Computed properties of HfTiNi (Pnma)

HfTiNi was built from ScTiNi (Pnma; itself a constructed crystal) by replacing Sc by Hf.

Our DFT code relaxed the cell in r2SCAN, with our DFT code's soft PAW datasets, plane waves to 500 eV, Gaussian smearing of 0.1 eV. A copy was also relaxed with the hybrid HSE06 (our DFT code) and PBEsol (our DFT code).

Computing times, on virtual CPUs of a shared AMD EPYC server
Method | k-points | One run
r2SCAN (our DFT code) | 5×7×4 | 69 s on 1 CPU
PBEsol (our DFT code) | 5×7×4 | 53 s on 1 CPU
r2SCAN+rVV10 (our DFT code) | 5×7×4 | 52 s on 1 CPU
OFR2 (VASP) | 5×7×4 | not given
HSE06 (our DFT code) | 5×7×4 | 64 s on 8 CPUs
HSE12s (our DFT code) | 5×7×4 | 65 s on 8 CPUs
One run is the wall time to compute the 12-atom cell from scratch, at fixed geometry with those k-points, plus any analysis of its bands, orbitals and charges, which differs between methods.

The properties listed below are for a state with no moment on Ni. HSE06 tends to make a metal's bands too wide and its moments too large, so a GGA is often nearer to measurement. The density of states is a broadened average over interpolated bands, and can be 20% or more from the value at the Fermi level itself. A review of the runs doubts the density of states, as the average over energy may be far from the value at the Fermi level itself, and can even change the other way.

data_HfTiNi
_symmetry_space_group_name_H-M 'Pnma'
_symmetry_Int_Tables_number 62
_cell_length_a 6.377
_cell_length_b 4.209
_cell_length_c 7.351
_cell_angle_alpha 90
_cell_angle_beta 90
_cell_angle_gamma 90
loop_
_atom_site_label
_atom_site_fract_x
_atom_site_fract_y
_atom_site_fract_z
Hf1 0.0194 0.25 0.8254
Ti1 0.1511 0.25 0.4183
Ni1 0.2764 0.25 0.0949

Formation energy (eV/atom): r2SCAN gives −0.337, HSE06 gives −0.325, PBEsol gives −0.336
Volume per atom (Å³): r2SCAN gives 16.44, HSE06 gives 16.54, PBEsol gives 16.07
Bulk modulus (GPa): r2SCAN gives 146, HSE06 gives 146, PBEsol gives 149
Density of states within 0.4 eV of E_F (states/eV per atom): r2SCAN gives 0.82, HSE06 gives 0.43, PBEsol gives 0.99
Shear modulus (GPa): r2SCAN gives 45, HSE06 gives 51, PBEsol gives 43
Debye temperature from elasticity (K): r2SCAN gives 285, HSE06 gives 304, PBEsol gives 279

It has no band gap in r2SCAN, and the states at the Fermi level are mainly Hf d and Ti d. It has none in HSE06 or HSE12s either. The machine-learned potential SevenNet-l3i5 disagrees on the shear modulus, giving 22 GPa.

At 0 K, PBEsol finds no imaginary vibration at the zone centre.